Relaxed structures from a DFT study of these cases:
- bulk tetragonal (P4mm) PbZr0.5Ti0.5O3; ordered alloy, stress-free
- bulk fcc Ag; stress-free
- a shorted capacitor of tetragonal (P4mm) PbZr0.5Ti0.5O3 (001) between Ag(001) electrodes; 17 cation planes thick, ending in (Zr,Ti)O2, ordered alloy, fcc Ag strained to fit the film, abrupt single-domain model

They can include metastable forms, forms that only their symmetry keeps from distorting, and reference structures, such as a clean host or a free molecule. Many lattices were held, and may come from another functional. Learned potentials proposed many of the starting structures, and made any amorphous part.

The film's bulk crystal (PbZr0.5Ti0.5O3), relaxed in r2SCAN+rVV10 with the lattice free:
{"group": "P4mm", "cell": {"a": 5.64, "c": 4.257}, "sites": [["O", "1a", 0, 0, 0.8756], ["O", "1b", 0.5, 0.5, 0.9165], ["O", "4d", 0.2414, 0.2414, 0.3735], ["Pb", "2c", 0, 0.5, 0.0093], ["Ti", "1a", 0, 0, 0.4642], ["Zr", "1b", 0.5, 0.5, 0.451]]}

A periodic stack of film and electrode (20 Ag, 52 O, 16 Pb, 9 Ti and 9 Zr atoms), relaxed in r2SCAN+rVV10 with its third lattice vector free:
106
Lattice="5.6398 0 0 0 5.6398 0 2.8199 2.8199 46.9625" pbc="T T T"
O 1.363 1.456 1.579
O 4.276 1.456 1.579
O 1.363 4.183 1.579
O 4.276 4.183 1.579
Ti 5.64 2.82 1.923
Zr 2.82 5.64 1.864
O 5.64 2.82 3.703
O 2.82 5.64 3.867
Pb 2.82 2.82 4.185
Pb 5.64 5.64 4.185
O 1.362 1.458 5.802
O 4.278 1.458 5.802
O 1.362 4.181 5.802
O 4.278 4.181 5.802
Ti 5.64 2.82 6.147
Zr 2.82 5.64 6.068
O 5.64 2.82 7.923
O 2.82 5.64 8.081
Pb 2.82 2.82 8.405
Pb 5.64 5.64 8.405
O 1.362 1.458 10.019
O 4.278 1.458 10.019
O 1.362 4.181 10.019
O 4.278 4.181 10.019
Zr 2.82 5.64 10.281
Ti 5.64 2.82 10.365
O 5.64 2.82 12.14
O 2.82 5.64 12.294
Pb 2.82 2.82 12.619
Pb 5.64 5.64 12.619
O 1.362 1.458 14.232
O 4.278 1.458 14.232
O 1.362 4.181 14.232
O 4.278 4.181 14.232
Zr 2.82 5.64 14.493
Ti 5.64 2.82 14.578
O 5.64 2.82 16.354
O 2.82 5.64 16.506
Pb 2.82 2.82 16.832
Pb 5.64 5.64 16.832
O 1.362 1.458 18.443
O 4.278 1.458 18.443
O 1.362 4.181 18.443
O 4.278 4.181 18.443
Zr 2.82 5.64 18.705
Ti 5.64 2.82 18.789
O 5.64 2.82 20.565
O 2.82 5.64 20.718
Pb 2.82 2.82 21.043
Pb 5.64 5.64 21.043
O 1.362 1.458 22.655
O 4.278 1.458 22.655
O 1.362 4.181 22.655
O 4.278 4.181 22.655
Zr 2.82 5.64 22.919
Ti 5.64 2.82 22.999
O 5.64 2.82 24.775
O 2.82 5.64 24.933
Pb 2.82 2.82 25.251
Pb 5.64 5.64 25.251
O 4.277 4.183 26.859
O 7.002 4.183 26.859
O 4.277 7.097 26.859
O 7.002 7.097 26.859
Zr 2.82 5.64 27.135
Ti 5.64 2.82 27.193
O 5.64 2.82 28.966
O 2.82 5.64 29.166
Pb 2.82 2.82 29.436
Pb 5.64 5.64 29.436
O 4.283 4.177 30.99
O 6.997 4.177 30.99
O 4.283 7.103 30.99
O 6.997 7.103 30.99
Ti 5.64 2.82 31.323
Zr 2.82 5.64 31.345
Ag 4.237 4.222 33.762
Ag 7.042 4.222 33.762
Ag 4.237 7.057 33.762
Ag 7.042 7.057 33.762
Ag 5.64 2.82 35.848
Ag 2.82 5.64 35.813
Ag 2.82 2.82 35.854
Ag 5.64 5.64 35.854
Ag 4.229 4.23 37.937
Ag 7.05 4.23 37.937
Ag 4.229 7.049 37.937
Ag 7.05 7.049 37.937
Ag 2.82 2.82 40.049
Ag 2.82 5.64 40.048
Ag 5.64 5.64 40.049
Ag 5.64 2.82 40.062
Ag 4.225 4.234 42.123
Ag 7.054 4.234 42.123
Ag 4.225 7.045 42.123
Ag 7.054 7.045 42.123
O 4.18 4.28 44.353
O 7.1 4.28 44.353
O 4.18 7 44.353
O 7.1 7 44.353
Zr 5.64 2.82 44.655
Ti 2.82 5.64 44.741
O 2.82 5.64 46.507
O 5.64 2.82 46.606
Pb 2.82 2.82 46.901
Pb 5.64 5.64 46.901
